Relaxed structures from a DFT study of these cases:
- a Ga vacancy with added H near the interface of amorphous HfO2 on amorphous InGa3Zn2O8
- a Ga vacancy near the interface of amorphous HfO2 on amorphous InGa3Zn2O8

They can include metastable forms and reference structures, such as a clean host or a free molecule. Learned potentials proposed many of the starting structures, and made any amorphous part.

A periodic cell (Ga29Hf40In10O160Zn20, charge +2, net moment 1 μB), relaxed in HSE06:
259
Lattice="11 0 0 0 11 0 0 0 25.96" pbc="T T T"
Ga 0.891 4.875 0.188
O 0.632 1.346 0.357
Ga 1.831 9.359 0.543
O 4.313 0.008 0.654
O 4.526 5.765 0.715
O 0.626 8 0.773
O 10.282 5.85 0.935
O 3.478 8.481 0.895
Zn 4.767 1.914 0.996
In 9.742 2.464 1.079
O 7.7 9.986 1.313
Zn 7.282 0.872 1.711
O 1.838 5.518 1.685
O 7.201 5.879 1.689
Zn 7.103 7.98 1.766
In 9.777 9.862 1.818
O 1.015 10.37 1.903
Ga 1.388 1.307 2.11
O 6.227 2.639 2.137
Zn 5.718 4.604 2.072
Ga 4.511 9.793 2.083
O 3.143 2.035 2.167
Ga 0.505 6.782 2.267
O 9.071 7.817 2.296
O 0.58 3.038 2.374
In 3.455 6.795 2.428
O 9.33 0.894 2.461
O 8.904 3.73 2.548
Ga 8.907 5.607 2.511
Zn 2.616 3.851 2.68
O 5.228 8.091 2.822
O 5.754 0.077 2.997
O 1.692 7.874 3.155
O 4.226 4.93 3.347
O 3.319 10.163 3.436
O 10.586 5.79 3.541
Zn 7.556 2.876 3.615
Zn 3.992 1.002 3.688
Ga 1.476 9.691 3.695
Ga 0.154 4.066 3.88
O 1.164 0.774 4.047
O 10.297 9.675 3.952
O 8.161 6.084 4.247
In 9.033 7.988 4.428
In 10.075 0.811 4.474
Ga 6.724 10.677 4.478
O 1.891 4.26 4.554
Ga 5.448 7.903 4.66
O 7.084 8.911 4.655
O 3.461 6.93 4.837
O 8.012 0.984 4.938
O 10.257 2.944 5.031
O 6.616 3.576 5.099
Ga 3.435 5.09 5.108
O 3.663 1.901 5.296
Ga 7.203 5.228 5.504
O 1.615 9.413 5.568
O 5.873 6.459 5.675
O 5.893 0.236 6.024
In 1.864 1.235 6.024
Ga 2.745 8.096 6.031
Zn 5.054 2.898 6.086
O 4.551 8.746 6.272
O 9.665 7.959 6.376
O 10.756 0.324 6.523
Zn 10.987 9.33 6.628
Ga 7.472 1.122 6.761
Ga 10.425 3.383 6.798
O 4.054 4.522 6.763
Ga 4.722 10.396 7.121
O 10.528 5.142 7.169
O 7.938 5.215 7.225
Zn 5.615 7.306 7.336
O 0.964 2.547 7.405
O 3.038 0.082 7.455
Ga 9.153 6.618 7.546
O 6.278 2.317 7.559
O 9.04 2.337 7.598
O 2.01 7.531 7.613
O 8.289 10.784 7.821
Ga 9.935 0.625 8.2
Zn 0.824 6.032 8.178
O 7.351 7.594 8.234
In 7.588 3.673 8.578
Ga 4.105 4.692 8.638
O 5.752 10.23 8.631
O 0.368 9.964 8.702
O 4.474 6.759 8.808
Ga 7.455 9.369 8.786
O 10.272 7.055 8.95
Ga 2.173 10.472 8.952
Zn 5.414 1.692 9.146
Zn 1.636 2.684 9.137
O 3.659 2.914 9.188
Ga 2.807 7.498 9.312
O 5.897 4.677 9.402
O 2.37 5.465 9.391
O 3.385 9.271 9.637
Ga 10.672 8.604 9.863
In 6.214 6.64 10.045
O 1.897 0.891 10.105
O 9.873 1.008 10.054
O 7.167 2.26 10.14
O 8.904 9.293 10.087
O 1.331 7.823 10.483
O 6.467 8.713 10.497
O 8.64 4.308 10.617
Ga 4.926 9.878 10.582
O 4.926 0.713 10.668
O 0.668 3.515 10.698
O 9.2 5.533 10.928
Ga 8.271 1.05 10.965
O 8.351 6.471 10.958
Zn 0.392 0.274 11.129
Ga 1.879 4.829 11.087
In 3.442 1.953 11.235
O 3.398 3.977 11.698
Ga 7.939 9.06 11.652
Zn 7.159 3.443 11.792
O 5.199 6.529 11.846
O 10.954 9.462 11.819
O 7.608 10.806 12.171
In 10.388 2.938 12.308
O 1.559 6 12.426
Ga 1.041 7.91 12.353
O 4.725 9.444 12.355
O 8.422 2.098 12.533
Ga 4.64 4.989 12.551
O 3.014 0.947 12.937
O 0.147 1.096 12.887
O 5.887 3.778 13.084
Zn 5.759 7.993 13.09
O 7.714 8.038 13.092
O 10.627 7.287 13.446
Zn 10.366 10.273 13.479
O 1.081 3.451 13.644
O 9.555 4.372 13.598
Zn 3.504 10.125 13.581
O 2.309 8.389 13.669
Hf 0.296 5.386 13.951
Hf 7.418 0.816 14.136
Hf 1.756 1.634 14.293
O 4.136 5.328 14.318
Zn 9 7.513 14.46
O 8.904 10.659 14.738
Hf 3.261 7.092 14.841
O 5.067 7.942 14.913
O 5.79 1.884 14.959
O 0.486 10.624 15.012
Hf 5.18 3.784 15.196
O 6.181 10.498 15.233
O 8.613 2.135 15.275
O 1.682 5.831 15.333
O 3.048 10.775 15.403
O 3.226 2.696 15.507
O 6.957 4.913 15.541
Hf 8.77 4.166 15.614
O 10.026 5.804 15.622
O 0.736 1.82 16.04
Hf 10 0.825 16.117
O 8.072 7.906 16.085
Hf 4.716 0.624 16.311
Hf 6.261 8.792 16.412
Hf 1.365 9.507 16.442
O 2.751 7.919 16.594
O 10.97 7.981 16.767
O 0.033 3.969 17.008
Hf 0.575 6.021 17.048
O 5.259 3.992 17.179
Hf 1.939 2.959 17.262
O 4.849 9.834 17.528
O 10.365 10.329 17.481
O 8.436 4.28 17.585
O 5.509 7.232 17.58
O 6.076 1.206 17.709
Hf 6.777 5.568 17.817
Hf 9.144 8.445 17.798
O 9.552 1.744 17.886
O 3.56 1.769 17.922
O 7.515 9.678 17.947
O 2.174 4.883 17.978
O 2.204 10.152 18.023
Hf 3.698 8.157 18.476
O 8.225 6.819 18.645
O 1.112 1.798 18.725
Hf 10.073 3.606 18.834
Hf 5.324 2.808 18.885
O 10.75 5.764 18.882
O 1.722 7.615 19.071
Hf 6.617 0.054 19.348
Hf 10.243 0.43 19.28
Hf 2.777 0.518 19.455
O 6.129 4.739 19.465
O 3.865 6.447 19.636
O 10.126 8.421 19.579
O 7.028 2.111 19.863
Hf 1.81 5.685 19.911
O 4.751 0.977 20.048
O 3.575 9.481 20.056
O 8.524 10.818 20.148
O 8.854 4.493 20.155
O 0.745 3.957 20.279
O 0.889 10.751 20.254
O 9.947 2.086 20.448
Hf 9.461 6.445 20.439
O 4.212 3.453 20.459
Hf 0.902 8.754 20.613
O 6.28 9.82 20.987
O 2.428 1.644 21.194
Hf 4.747 5.345 21.19
Hf 7.671 3.32 21.349
O 0.406 6.767 21.285
O 8.123 7.682 21.331
Hf 0.621 2.379 21.527
O 2.682 5.612 21.729
Hf 4.481 9.082 21.887
Hf 8.212 9.623 21.854
O 6.636 4.925 21.994
O 5.35 7.205 21.995
O 10.346 9.475 21.977
Hf 4.262 2.056 22.076
O 2.358 8.434 22.085
O 9.118 5.618 22.389
O 6.271 2.189 22.529
O 4.275 10.996 22.54
O 4.261 4.014 22.918
Hf 7.27 6.679 22.936
O 8.732 2.837 22.982
O 0.5 3.525 23.133
Hf 1.686 6.78 23.087
O 0.471 0.976 23.225
O 7.28 8.709 23.499
O 8.753 10.758 23.521
Hf 10.752 10.191 23.795
Hf 9.67 4.425 23.914
O 3.204 1.739 24.048
O 0.387 8.223 23.964
O 4.314 8.945 24.019
Hf 7.128 2.223 24.436
O 3.155 6.386 24.391
O 0.354 5.813 24.505
O 5.839 5.989 24.465
Hf 3.948 10.878 24.567
O 6.105 0.323 24.683
Hf 1.289 2.221 24.665
O 8.575 6.497 24.66
Hf 4.169 4.511 24.812
O 1.932 10.304 24.944
O 8.071 3.92 25.116
Hf 7.54 9.989 25.154
O 5.442 3.027 25.412
Hf 10.239 7.379 25.393
Hf 4.681 7.48 25.36
O 10.707 3.519 25.533
O 2.356 3.855 25.479
O 9.662 9.423 25.537
Zn 7.248 5.507 25.794
O 8.233 1.278 25.887
O 6.346 8.393 25.94

A periodic cell (Ga29Hf40In10O160Zn20, charge +2, net moment 1 μB), relaxed in HSE06:
259
Lattice="11 0 0 0 11 0 0 0 25.96" pbc="T T T"
Ga 0.876 4.86 0.199
O 0.621 1.335 0.363
O 4.29 0.003 0.646
Ga 1.819 9.355 0.551
O 4.513 5.756 0.718
O 0.593 8.013 0.788
O 10.279 5.841 0.938
O 3.464 8.477 0.894
Zn 4.76 1.903 1.006
In 9.721 2.467 1.082
O 7.705 9.979 1.312
Zn 7.282 0.87 1.709
O 1.831 5.517 1.685
O 7.183 5.876 1.701
Zn 7.09 7.981 1.765
In 9.779 9.85 1.814
O 1.018 10.371 1.913
Ga 1.379 1.308 2.114
O 6.223 2.643 2.139
Zn 5.705 4.6 2.087
Ga 4.496 9.795 2.081
O 3.134 2.033 2.17
Ga 0.501 6.781 2.269
O 9.051 7.801 2.303
O 9.331 0.89 2.446
O 0.57 3.043 2.363
In 3.449 6.791 2.436
Ga 8.89 5.619 2.529
O 8.896 3.737 2.558
Zn 2.608 3.847 2.685
O 5.216 8.091 2.822
O 5.745 0.081 2.968
O 1.693 7.875 3.148
O 4.211 4.927 3.353
O 3.318 10.168 3.447
O 10.578 5.799 3.545
Zn 7.538 2.893 3.629
Zn 3.981 1.007 3.703
Ga 1.474 9.69 3.703
Ga 0.137 4.07 3.868
O 10.283 9.678 3.94
O 1.159 0.787 4.05
O 8.159 6.082 4.274
In 9.022 7.995 4.435
Ga 6.724 10.689 4.447
In 10.073 0.813 4.467
O 1.871 4.251 4.556
O 7.076 8.925 4.642
Ga 5.44 7.91 4.66
O 3.452 6.924 4.84
O 8.009 1.01 4.896
O 10.251 2.958 5.032
O 6.607 3.591 5.124
Ga 3.41 5.087 5.112
O 3.638 1.952 5.284
Ga 7.198 5.239 5.545
O 1.581 9.385 5.563
O 5.882 6.489 5.699
O 5.88 0.282 5.963
In 1.83 1.325 6.024
Ga 2.723 8.085 6.033
Zn 5.026 2.919 6.125
O 4.529 8.766 6.242
O 9.643 7.987 6.383
O 10.746 0.35 6.521
Zn 10.97 9.359 6.649
Ga 7.485 1.189 6.713
Ga 10.381 3.43 6.795
O 4.024 4.557 6.772
Ga 4.689 10.437 7.031
O 10.542 5.181 7.191
O 7.949 5.219 7.265
Zn 5.594 7.351 7.346
O 3.013 0.116 7.4
O 0.892 2.567 7.44
O 6.246 2.311 7.549
O 9.009 2.372 7.574
Ga 9.167 6.634 7.551
O 2.002 7.535 7.625
O 8.289 10.838 7.803
Ga 9.93 0.699 8.208
Zn 0.824 6.048 8.244
O 7.349 7.637 8.244
O 5.752 10.276 8.535
In 7.516 3.677 8.634
Ga 4.093 4.731 8.649
O 0.362 10.004 8.71
O 4.481 6.849 8.836
Ga 7.464 9.42 8.758
O 10.284 7.12 8.945
Ga 2.159 10.547 8.914
Zn 5.74 1.286 9.106
Zn 1.58 2.801 9.16
O 3.54 3.016 9.186
Ga 2.79 7.543 9.325
O 5.864 4.742 9.357
O 2.392 5.568 9.482
O 3.351 9.321 9.6
Ga 10.665 8.656 9.882
O 7.217 2.171 10.02
In 6.255 6.675 10.02
O 1.91 0.953 10.082
O 9.929 1.087 10.084
O 8.894 9.365 10.089
O 1.316 7.876 10.539
O 6.435 8.79 10.486
Ga 4.845 9.823 10.623
O 4.948 0.635 10.676
O 0.712 3.693 10.736
O 8.573 4.39 10.722
O 9.232 5.602 10.85
O 8.424 6.579 10.903
Ga 8.297 1.17 10.997
Zn 0.447 0.306 11.13
In 3.553 2.017 11.081
Ga 1.998 4.932 11.21
Ga 7.903 9.174 11.639
O 3.495 4 11.76
O 10.953 9.536 11.843
O 5.386 6.475 11.879
O 7.557 10.909 12.175
In 10.512 2.928 12.266
O 4.531 9.278 12.341
Ga 1.053 8.015 12.403
Ga 4.833 4.922 12.55
O 8.568 2.127 12.57
Zn 7.814 3.964 12.613
O 1.77 6.15 12.584
O 0.302 1.122 12.931
O 3.135 1.099 12.876
Zn 5.768 7.987 13.103
O 7.709 8.124 13.066
O 6.08 3.778 13.214
O 10.58 7.295 13.352
O 9.501 4.42 13.548
Zn 3.489 10.243 13.527
Zn 10.38 10.384 13.481
O 1.095 3.607 13.559
Hf 0.26 5.477 13.947
O 2.166 8.521 13.887
Hf 7.396 0.869 14.129
Hf 1.927 1.881 14.226
O 4.223 5.292 14.296
Zn 9.004 7.623 14.425
Hf 3.239 7.003 14.73
O 8.86 10.717 14.694
O 5.033 7.891 14.899
O 5.757 1.879 15.02
O 0.292 10.426 15.15
O 6.184 10.473 15.211
O 8.623 2.171 15.291
Hf 5.262 3.81 15.261
O 1.667 5.793 15.329
O 3.018 10.895 15.311
O 3.214 2.877 15.493
O 10.056 5.844 15.622
O 7.061 4.891 15.656
Hf 8.906 4.139 15.817
O 0.764 1.803 15.892
Hf 10.003 0.793 16.11
O 8.098 7.953 16.056
Hf 1.55 9.404 16.232
Hf 4.738 0.552 16.326
Hf 6.24 8.738 16.389
O 2.818 7.743 16.563
O 0.027 8.019 16.797
O 10.982 3.97 16.969
Hf 0.62 6.075 17.079
Hf 1.905 2.942 17.224
O 5.285 3.987 17.245
O 4.756 9.756 17.421
O 10.012 10.349 17.544
O 5.529 7.178 17.591
O 6.064 1.141 17.728
O 8.44 4.241 17.715
Hf 9.123 8.454 17.798
O 3.541 1.737 17.857
O 9.607 1.799 17.877
Hf 6.782 5.524 17.892
O 2.118 10.14 17.899
O 2.155 4.832 17.982
O 7.378 9.558 18.014
Hf 3.71 8.041 18.457
O 1.1 1.78 18.68
O 8.227 6.782 18.656
Hf 5.302 2.755 18.906
Hf 10.121 3.593 18.896
O 10.759 5.713 18.889
O 1.727 7.528 19.029
Hf 10.209 0.426 19.263
Hf 6.6 0 19.378
Hf 2.734 0.468 19.382
O 6.169 4.654 19.553
O 3.879 6.366 19.632
O 10.13 8.361 19.574
O 7.004 2.059 19.87
Hf 1.819 5.625 19.931
O 4.705 0.927 20.017
O 3.543 9.419 19.994
O 8.895 4.465 20.23
O 0.871 10.702 20.187
O 8.506 10.788 20.152
O 0.772 3.906 20.308
O 9.946 2.061 20.467
O 4.18 3.42 20.462
Hf 9.46 6.437 20.451
Hf 0.903 8.713 20.569
O 6.257 9.797 21.017
O 2.4 1.581 21.155
Hf 4.747 5.303 21.235
Hf 7.622 3.308 21.332
O 0.418 6.733 21.275
O 8.103 7.667 21.327
Hf 0.61 2.322 21.557
O 2.686 5.597 21.747
Hf 4.445 9.052 21.873
Hf 8.21 9.602 21.861
O 5.332 7.186 21.991
O 10.352 9.449 21.964
Hf 4.221 2.015 22.069
O 6.631 4.909 22.053
O 2.342 8.416 22.065
O 9.128 5.66 22.427
O 6.231 2.163 22.518
O 4.24 10.964 22.526
O 4.241 3.984 22.927
O 8.696 2.839 22.966
Hf 7.271 6.676 22.957
O 0.484 3.498 23.141
Hf 1.671 6.765 23.093
O 0.469 0.952 23.232
O 7.286 8.697 23.51
O 8.757 10.742 23.514
Hf 10.752 10.161 23.789
Hf 9.654 4.405 23.91
O 3.182 1.713 24.03
O 0.381 8.2 23.966
O 4.299 8.922 24.005
Hf 7.1 2.214 24.425
O 3.139 6.374 24.397
O 0.343 5.794 24.508
O 5.824 5.982 24.475
Hf 3.935 10.855 24.561
O 6.088 0.307 24.667
Hf 1.277 2.207 24.678
O 8.549 6.494 24.694
Hf 4.155 4.503 24.821
O 1.916 10.283 24.941
O 8.057 3.903 25.118
Hf 7.536 9.989 25.157
O 5.424 3.013 25.412
Hf 10.227 7.358 25.399
Hf 4.668 7.473 25.366
O 10.691 3.506 25.535
O 2.345 3.836 25.486
O 9.656 9.41 25.529
Zn 7.232 5.484 25.809
O 8.209 1.265 25.873
O 6.322 8.406 25.944

A periodic cell (Ga29Hf40In10O160Zn20, charge +1), relaxed in HSE06:
259
Lattice="11 0 0 0 11 0 0 0 25.96" pbc="T T T"
Ga 0.871 4.862 0.195
O 0.618 1.333 0.365
Ga 1.821 9.345 0.558
O 4.512 5.758 0.714
O 4.318 10.996 0.654
O 0.621 7.981 0.768
O 10.269 5.837 0.94
O 3.471 8.476 0.904
Zn 4.762 1.905 1.002
In 9.721 2.457 1.084
O 7.689 9.988 1.314
Zn 7.27 0.87 1.721
O 1.828 5.512 1.681
O 7.183 5.87 1.698
Zn 7.09 7.977 1.778
In 9.763 9.862 1.83
O 0.995 10.358 1.908
Ga 1.373 1.298 2.121
O 6.229 2.621 2.135
Zn 5.729 4.586 2.138
Ga 4.507 9.789 2.096
O 3.129 2.029 2.159
Ga 0.495 6.773 2.269
O 9.061 7.818 2.294
O 0.565 3.033 2.369
In 3.45 6.792 2.441
O 9.316 0.894 2.472
Ga 8.887 5.606 2.529
O 8.893 3.727 2.55
Zn 2.605 3.846 2.676
O 5.225 8.09 2.839
O 5.741 0.074 3.016
O 1.681 7.868 3.154
O 4.204 4.929 3.344
O 3.296 10.171 3.426
O 10.572 5.787 3.542
Zn 7.567 2.86 3.643
Zn 3.984 1.003 3.692
Ga 1.459 9.683 3.709
Ga 0.138 4.062 3.877
O 1.151 0.774 4.049
O 10.287 9.678 3.956
O 8.14 6.1 4.246
In 9.025 7.99 4.441
In 10.065 0.812 4.504
O 1.875 4.263 4.538
Ga 6.719 10.699 4.505
O 7.089 8.933 4.646
Ga 5.454 7.91 4.686
O 3.469 6.929 4.834
O 7.999 1.023 4.949
O 10.243 2.957 5.038
O 6.536 3.676 4.993
Ga 3.407 5.094 5.111
O 3.657 1.926 5.283
Ga 7.208 5.251 5.545
O 1.601 9.392 5.575
O 5.921 6.525 5.758
In 1.863 1.247 6.025
Ga 2.752 8.089 6.046
O 5.908 0.244 6.056
Zn 5.053 2.942 6.063
O 4.541 8.768 6.242
O 9.667 7.952 6.378
O 10.761 0.327 6.536
Zn 10.97 9.337 6.647
Ga 7.489 1.149 6.808
Ga 10.425 3.401 6.811
O 4.021 4.556 6.762
Ga 4.723 10.396 7.124
O 10.594 5.148 7.213
O 8.019 5.17 7.216
O 3.046 0.106 7.447
O 0.978 2.564 7.391
Zn 5.675 7.4 7.413
O 6.295 2.399 7.474
O 9.069 2.314 7.585
Ga 9.186 6.61 7.582
O 2.052 7.519 7.633
O 8.308 10.776 7.848
Ga 9.94 0.649 8.252
Zn 0.866 6.033 8.258
O 7.447 7.563 8.307
Ga 4.173 4.79 8.631
O 5.75 10.037 8.588
In 7.658 3.674 8.676
O 0.353 10.033 8.735
Ga 7.51 9.353 8.825
O 4.546 6.835 8.866
O 10.349 7.134 8.917
Ga 2.167 10.539 8.955
Zn 5.388 1.813 9.081
Zn 1.689 2.814 9.091
O 3.686 3.009 9.18
O 5.933 4.719 9.324
Ga 2.842 7.525 9.341
O 2.452 5.554 9.489
O 3.343 9.306 9.623
O 7.118 2.107 9.919
Ga 10.704 8.639 9.89
O 1.882 0.976 10.074
O 9.847 1.098 10.125
In 6.333 6.612 10.127
O 8.941 9.281 10.159
O 9.022 4.075 10.43
O 4.835 0.682 10.501
O 1.336 7.871 10.536
O 6.489 8.735 10.546
Ga 4.925 9.86 10.512
O 9.105 5.465 10.623
O 0.858 3.622 10.683
Ga 8.17 1.214 11.001
Zn 0.396 0.373 11.129
In 3.463 1.981 11.165
Ga 2.023 4.928 11.224
O 7.941 5.812 11.356
Ga 7.922 9.163 11.697
O 3.498 3.964 11.796
O 5.165 6.542 11.877
O 0.034 9.591 11.865
In 10.368 3.033 12.058
O 7.555 10.911 12.187
O 4.61 9.445 12.295
Ga 1.077 8.041 12.392
Zn 7.773 4.189 12.543
O 8.386 2.228 12.556
Ga 4.799 4.95 12.582
O 1.763 6.172 12.564
O 3.015 1.077 12.942
O 0.168 1.262 12.896
Zn 5.711 8.053 13.061
O 7.663 8.148 13.131
O 6.065 3.839 13.252
O 10.572 7.355 13.336
O 1.046 3.708 13.412
Zn 3.479 10.237 13.531
Zn 10.401 10.441 13.468
O 9.494 4.426 13.563
Hf 0.216 5.532 13.911
O 2.196 8.526 13.864
Hf 7.404 0.931 14.108
Hf 1.791 2.041 14.145
O 4.186 5.293 14.336
Zn 8.986 7.627 14.422
Hf 3.239 7.014 14.739
O 8.872 10.756 14.666
O 5.027 7.914 14.893
O 5.718 1.876 14.998
O 0.327 10.469 15.138
O 6.213 10.481 15.249
O 8.606 2.186 15.304
Hf 5.245 3.813 15.257
O 1.637 5.813 15.302
O 3.105 10.729 15.386
O 3.154 2.91 15.457
O 10.039 5.87 15.617
O 7.044 4.909 15.67
O 0.734 1.855 15.845
Hf 8.892 4.161 15.78
Hf 9.997 0.802 16.096
O 8.1 7.943 16.071
Hf 1.574 9.426 16.227
Hf 4.757 0.527 16.32
Hf 6.253 8.735 16.385
O 2.816 7.739 16.577
O 0.029 8.024 16.793
O 10.984 3.986 16.96
Hf 0.619 6.082 17.059
Hf 1.911 2.952 17.199
O 5.281 3.985 17.247
O 4.808 9.753 17.503
O 10.026 10.354 17.529
O 5.532 7.172 17.588
O 6.076 1.149 17.728
O 8.45 4.25 17.699
O 3.543 1.744 17.839
Hf 9.141 8.452 17.794
O 9.604 1.801 17.871
Hf 6.787 5.522 17.886
O 2.128 10.122 17.92
O 2.16 4.836 17.97
O 7.407 9.559 18.011
Hf 3.719 8.051 18.458
O 1.101 1.771 18.65
O 8.234 6.782 18.662
Hf 5.303 2.75 18.9
Hf 10.119 3.599 18.876
O 10.768 5.719 18.886
O 1.734 7.531 19.036
Hf 10.201 0.425 19.254
Hf 2.726 0.478 19.371
Hf 6.589 10.983 19.357
O 6.179 4.644 19.554
O 3.884 6.364 19.631
O 10.142 8.37 19.576
O 6.998 2.049 19.876
Hf 1.819 5.625 19.92
O 4.693 0.923 20.01
O 3.512 9.414 20.019
O 8.499 10.787 20.147
O 8.901 4.467 20.225
O 0.863 10.714 20.189
O 0.776 3.902 20.298
Hf 9.466 6.441 20.444
O 9.946 2.062 20.456
O 4.182 3.419 20.463
Hf 0.924 8.722 20.561
O 6.249 9.791 21.012
O 2.395 1.588 21.154
Hf 4.745 5.303 21.232
Hf 7.617 3.312 21.319
O 0.422 6.74 21.272
O 8.106 7.671 21.326
Hf 0.604 2.325 21.551
O 2.683 5.6 21.742
Hf 4.441 9.055 21.877
Hf 8.209 9.605 21.855
O 5.33 7.188 21.991
O 10.349 9.457 21.963
Hf 4.218 2.017 22.067
O 6.629 4.912 22.052
O 2.336 8.422 22.087
O 9.13 5.662 22.423
O 6.227 2.168 22.519
O 4.24 10.967 22.532
O 4.235 3.985 22.928
O 8.693 2.842 22.958
Hf 7.271 6.677 22.952
O 0.479 3.497 23.14
Hf 1.665 6.765 23.09
O 0.468 0.95 23.234
O 7.287 8.697 23.51
O 8.754 10.743 23.516
Hf 10.745 10.16 23.787
Hf 9.649 4.407 23.908
O 3.179 1.712 24.037
O 0.366 8.199 23.965
O 4.305 8.925 24.012
Hf 7.102 2.213 24.42
O 3.138 6.377 24.394
O 0.336 5.794 24.508
O 5.822 5.982 24.471
Hf 3.939 10.856 24.568
O 6.092 0.307 24.663
Hf 1.273 2.207 24.679
O 8.547 6.486 24.692
Hf 4.154 4.505 24.824
O 1.926 10.28 24.952
O 8.053 3.902 25.113
Hf 7.534 9.988 25.16
O 5.423 3.012 25.406
Hf 10.22 7.361 25.404
Hf 4.67 7.47 25.372
O 10.687 3.505 25.534
O 2.341 3.838 25.483
O 9.653 9.41 25.538
Zn 7.222 5.48 25.808
O 8.213 1.264 25.873
O 6.331 8.394 25.948
